Relaxed point defects in Cu3Ge (Pmmn)

Each is one defect in a periodic cell, named by the atoms that it adds and removes. Nearby atoms may have rearranged, and its site needn't be the most stable one. Unless it was free, the lattice is the bulk crystal's, which may come from another functional.

S in place of one Ge atom (Cu48Ge15S), relaxed in r2SCAN:
64
Lattice="8.3457 -5.2371 0 8.3457 5.2371 0 0 5.2371 9.0547" pbc="T T T"
Cu 9.393 -3.969 0.734
Cu 5.22 1.312 0.744
Cu 13.566 1.312 0.744
Cu 9.393 1.355 0.734
Ge 5.203 -1.307 0.783
Ge 13.584 -1.307 0.783
Ge 9.393 3.93 0.783
S 9.395 -1.308 0.92
Cu 7.29 -2.618 1.528
Cu 3.134 -0.007 1.532
Cu 7.289 0.004 1.528
Cu 11.496 0.004 1.528
Cu 3.15 2.619 1.529
Cu 7.306 2.63 1.532
Cu 11.48 2.63 1.532
Cu 7.306 5.23 1.532
Cu 9.393 -2.622 3.011
Cu 5.219 0.006 3.004
Cu 9.393 0.008 3.011
Cu 13.566 0.006 3.004
Cu 5.221 2.617 3.004
Cu 9.393 2.613 3
Cu 13.565 2.617 3.004
Cu 9.393 5.247 3
Ge 3.133 1.311 3.741
Ge 7.307 1.312 3.741
Ge 11.479 1.312 3.741
Ge 7.307 6.548 3.741
Cu 7.295 -1.307 3.795
Cu 3.145 3.93 3.795
Cu 7.301 3.93 3.789
Cu 11.485 3.93 3.789
Ge 9.393 -1.307 5.309
Cu 5.22 1.311 5.271
Cu 9.393 1.304 5.261
Cu 13.566 1.312 5.271
Ge 5.216 3.93 5.331
Ge 9.393 3.93 5.3
Ge 13.57 3.93 5.331
Cu 9.393 6.556 5.261
Cu 7.314 0.002 6.057
Cu 3.126 2.621 6.057
Cu 7.3 2.63 6.051
Cu 11.486 2.63 6.051
Cu 3.126 5.239 6.057
Cu 7.3 5.231 6.051
Cu 11.486 5.231 6.051
Cu 7.314 7.859 6.057
Cu 9.393 -0.002 7.518
Cu 5.19 2.601 7.536
Cu 9.393 2.597 7.483
Cu 13.596 2.601 7.536
Cu 5.19 5.259 7.536
Cu 9.393 5.263 7.484
Cu 13.595 5.259 7.536
Cu 9.393 7.862 7.518
Ge 7.325 1.334 8.275
Cu 3.12 3.93 8.313
Cu 7.273 3.93 8.282
Cu 11.512 3.93 8.282
Ge 7.325 6.526 8.275
Ge 11.46 6.526 8.275
Ge 3.115 6.571 8.274
Cu 7.32 9.167 8.313
